Relaxed structures: Pm-3m ScAl3(111) on P63/m Si3N4(10-10)

3 cells of ScAl3(111) on 4 of Si3N4(10-10), with [10-1] along [0001]; the film is strained by +1.4% and +0.6% in the plane and −0.3% along its normal. The learned potential PET-MAD placed the film on the substrate, for up to three pairs of terminations. DFT then relaxed up to 6 Å on each side of the interface, with the rest of the substrate held and the rest of the film rigid, and the same atoms of each slab alone.

The interface (45 Al, 96 N, 15 Sc and 72 Si atoms), relaxed in r2SCAN+rVV10:
228
Lattice="-5.8054 0 0 -2.9027 -15.1942 0 0 0 43.2" pbc="T T F"
N -6.529 -11.402 6.877
N -3.626 -11.402 6.877
N -6.529 -3.805 6.877
N -3.626 -3.805 6.877
N -6.533 -8.628 6.995
N -3.63 -8.628 6.995
N -3.63 -1.031 6.995
N -0.727 -1.031 6.995
Si -5.082 -7.828 7.056
Si -2.179 -7.828 7.056
Si -5.082 -0.231 7.056
Si -2.179 -0.231 7.056
N -7.983 -13.804 7.178
N -5.08 -13.804 7.178
N -5.08 -6.207 7.178
N -2.178 -6.207 7.178
Si -6.531 -12.862 7.583
Si -3.629 -12.862 7.583
Si -6.531 -5.265 7.583
Si -3.629 -5.265 7.583
Si -6.53 -10.186 7.951
Si -3.628 -10.186 7.951
Si -3.628 -2.588 7.951
Si -0.725 -2.588 7.951
N -5.079 -9.92 8.906
N -2.177 -9.92 8.906
N -5.079 -2.323 8.906
N -2.177 -2.323 8.906
N -6.531 -12.845 9.34
N -3.628 -12.845 9.34
N -6.531 -5.248 9.34
N -3.628 -5.248 9.34
Si -7.982 -12.785 10.282
Si -5.079 -12.785 10.282
Si -5.079 -5.188 10.282
Si -2.177 -5.188 10.282
Si -5.081 -9.795 10.642
Si -2.179 -9.795 10.642
Si -5.081 -2.198 10.642
Si -2.179 -2.198 10.642
N -6.533 -8.961 11.085
N -3.63 -8.961 11.085
N -3.63 -1.364 11.085
N -0.728 -1.364 11.085
N -7.983 -14.179 11.301
N -5.08 -14.179 11.301
N -5.08 -11.391 11.306
N -2.177 -11.391 11.306
N -5.08 -6.582 11.301
N -2.177 -6.582 11.301
N -5.08 -3.794 11.306
N -2.177 -3.794 11.306
Si -6.531 -14.979 11.793
Si -3.628 -14.979 11.793
Si -6.531 -7.382 11.793
Si -3.628 -7.382 11.793
Si -7.982 -11.611 13.029
Si -5.08 -11.611 13.029
Si -5.08 -4.014 13.029
Si -2.177 -4.014 13.029
N -6.531 -12.418 13.528
N -3.628 -12.418 13.528
N -6.531 -7.597 13.508
N -3.628 -7.597 13.508
N -6.531 -4.821 13.528
N -3.628 -4.821 13.528
N -3.628 0 13.508
N -0.726 0 13.508
N -5.08 -10.025 13.729
N -2.177 -10.025 13.729
N -5.08 -2.428 13.729
N -2.177 -2.428 13.729
Si -6.531 -9.189 14.179
Si -3.628 -9.189 14.179
Si -3.628 -1.592 14.179
Si -0.726 -1.592 14.179
Si -6.531 -13.817 14.551
Si -3.628 -13.817 14.551
Si -6.531 -6.22 14.551
Si -3.628 -6.22 14.551
N -7.983 -13.788 15.5
N -5.08 -13.788 15.5
N -5.08 -6.191 15.5
N -2.177 -6.191 15.5
N -6.531 -9.003 15.902
N -3.628 -9.003 15.902
N -3.628 -1.406 15.902
N -0.726 -1.406 15.902
Si -5.08 -8.974 16.85
Si -2.177 -8.974 16.85
Si -5.08 -1.377 16.85
Si -2.177 -1.377 16.85
Si -7.982 -13.602 17.223
Si -5.08 -13.602 17.223
Si -5.08 -6.005 17.223
Si -2.177 -6.005 17.223
N -6.531 -12.766 17.672
N -3.628 -12.766 17.672
N -6.531 -5.169 17.672
N -3.628 -5.169 17.672
N -5.08 -10.373 17.873
N -2.177 -10.373 17.873
N -5.08 -7.597 17.894
N -2.177 -7.597 17.894
N -5.08 -2.776 17.873
N -2.177 -2.776 17.873
N -5.08 0 17.894
N -2.177 0 17.894
Si -6.531 -11.18 18.373
Si -3.628 -11.18 18.373
Si -3.628 -3.583 18.373
Si -0.726 -3.583 18.373
Si -5.08 -7.812 19.608
Si -2.177 -7.812 19.608
Si -5.08 -0.215 19.608
Si -2.177 -0.215 19.608
N -6.526 -11.387 20.084
N -3.633 -11.387 20.083
N -6.531 -8.62 20.127
N -3.629 -8.62 20.126
N -3.629 -3.779 20.083
N -0.726 -3.779 20.084
N -3.628 -1.014 20.133
N -0.727 -1.014 20.133
N -7.983 -13.813 20.292
N -5.08 -13.815 20.284
N -5.081 -6.218 20.271
N -2.177 -6.217 20.276
Si -6.528 -12.983 20.729
Si -3.632 -12.983 20.729
Si -6.529 -5.38 20.731
Si -3.632 -5.38 20.73
Si -6.527 -10.022 21.143
Si -3.632 -10.023 21.142
Si -3.631 -2.423 21.166
Si -0.726 -2.423 21.167
N -5.079 -10.008 22.117
N -2.177 -10.039 22.091
N -5.081 -2.386 22.128
N -2.179 -2.397 22.135
N -6.524 -5.162 22.429
N -3.64 -5.162 22.427
N -6.522 -12.789 22.45
N -3.638 -12.788 22.451
Si -7.983 -12.894 23.365
Si -5.08 -12.83 23.394
Si -5.082 -5.254 23.392
Si -2.18 -5.246 23.354
Si -2.176 -10.032 23.814
Si -5.078 -9.977 23.858
Si -5.082 -2.461 23.879
Si -2.18 -2.458 23.884
N -2.179 -6.837 23.998
N -7.984 -14.458 24.087
N -5.082 -6.857 24.089
N -5.081 -14.337 24.267
N -6.56 -9.21 24.358
N -3.597 -9.212 24.364
N -3.628 -1.619 24.415
N -0.732 -1.617 24.411
N -2.184 -4.02 24.543
N -7.981 -11.628 24.561
N -5.08 -11.566 24.58
N -5.08 -4.011 24.55
Si -6.541 -15.111 24.83
Si -3.622 -15.111 24.829
Si -6.568 -7.483 24.76
Si -3.596 -7.483 24.761
Al -6.542 -11.714 26.079
Al -3.63 -11.714 26.08
Al -2.209 -4.302 26.436
Sc -5.107 -4.153 26.66
Al -3.676 -1.532 26.843
Al -7.989 -14.217 26.908
Sc -2.202 -9.137 26.91
Al -0.694 -1.522 26.853
Sc -5.089 -14.224 26.969
Al -6.554 -6.658 27.085
Al -3.645 -6.653 27.084
Al -5.101 -9.45 27.232
Sc -7.999 -12.464 29.096
Sc -2.19 -2.423 29.078
Al -5.095 -12.489 29.222
Al -5.096 -2.438 29.249
Al -6.562 -15.046 29.261
Al -3.625 -15.046 29.262
Al -3.57 -9.942 29.349
Sc -5.097 -7.46 29.346
Al -2.195 -7.436 29.276
Al -6.531 -4.91 29.253
Al -3.663 -4.909 29.254
Al -6.625 -9.944 29.35
Al -6.551 -13.36 31.61
Al -3.643 -13.363 31.605
Sc -5.096 -10.829 31.606
Al -2.194 -10.829 31.607
Al -6.546 -8.298 31.605
Al -3.648 -8.295 31.61
Al -5.097 -5.765 31.607
Sc -2.193 -5.765 31.606
Al -3.643 -3.233 31.605
Al -0.745 -3.231 31.61
Sc -5.096 -0.7 31.606
Al -2.194 -0.7 31.607
Sc -5.099 -14.207 33.918
Sc -2.197 -9.143 33.918
Sc -5.099 -4.078 33.918
Al -8.002 -14.225 33.979
Al -6.539 -11.67 33.978
Al -3.657 -11.67 33.977
Al -5.099 -9.16 33.979
Al -6.56 -6.606 33.977
Al -3.636 -6.605 33.978
Al -2.196 -4.096 33.979
Al -3.657 -1.541 33.977
Al -0.734 -1.54 33.978
Sc -8.004 -12.53 36.286
Sc -5.101 -7.466 36.286
Sc -2.198 -2.401 36.286
Al -6.569 -15.074 36.362
Al -3.627 -15.075 36.364
Al -5.098 -12.491 36.36
Al -6.53 -10.01 36.364
Al -3.666 -10.009 36.362
Al -2.195 -7.426 36.36
Al -6.569 -4.945 36.362
Al -3.627 -4.945 36.364
Al -5.098 -2.361 36.36

The strained slab of Pm-3m ScAl3(111) alone (45 Al and 15 Sc atoms), relaxed in r2SCAN+rVV10:
60
Lattice="-5.8054 0 0 -2.9027 -15.1942 0 0 0 23.04" pbc="T T F"
Al -8.029 -14.234 6.711
Al -6.546 -11.629 6.69
Al -3.695 -11.635 6.697
Al -5.127 -9.169 6.711
Al -6.597 -6.571 6.697
Al -3.643 -6.564 6.69
Al -2.224 -4.104 6.711
Al -3.695 -1.506 6.697
Al -0.741 -1.499 6.69
Sc -5.123 -14.188 6.862
Sc -2.22 -9.123 6.862
Sc -5.123 -4.058 6.862
Al -6.595 -15.049 9.139
Al -3.642 -15.048 9.139
Al -5.116 -12.476 9.141
Al -6.545 -9.984 9.139
Al -3.692 -9.984 9.139
Al -2.214 -7.412 9.141
Al -6.595 -4.919 9.139
Al -3.642 -4.919 9.139
Al -5.116 -2.347 9.141
Sc -8.018 -12.501 9.179
Sc -5.115 -7.436 9.179
Sc -2.213 -2.372 9.178
Al -3.666 -13.352 11.517
Al -6.573 -13.35 11.522
Sc -5.118 -10.819 11.518
Al -2.216 -10.819 11.519
Al -6.568 -8.287 11.517
Al -3.67 -8.285 11.522
Al -5.119 -5.754 11.519
Sc -2.215 -5.754 11.518
Al -3.666 -3.223 11.517
Al -0.768 -3.22 11.522
Sc -5.118 -0.69 11.518
Al -2.216 -0.689 11.519
Sc -5.122 -14.197 13.83
Sc -2.219 -9.132 13.83
Sc -5.122 -4.068 13.83
Al -8.024 -14.214 13.891
Al -6.561 -11.659 13.89
Al -3.679 -11.66 13.889
Al -5.121 -9.15 13.891
Al -6.582 -6.595 13.889
Al -3.659 -6.595 13.89
Al -2.219 -4.085 13.891
Al -3.679 -1.53 13.889
Al -0.756 -1.53 13.89
Sc -8.026 -12.52 16.199
Sc -5.123 -7.455 16.199
Sc -2.22 -2.39 16.199
Al -6.591 -15.063 16.275
Al -3.649 -15.064 16.276
Al -5.12 -12.48 16.273
Al -6.552 -9.999 16.276
Al -3.689 -9.999 16.275
Al -2.217 -7.415 16.273
Al -6.591 -4.934 16.275
Al -3.649 -4.935 16.276
Al -5.12 -2.35 16.273
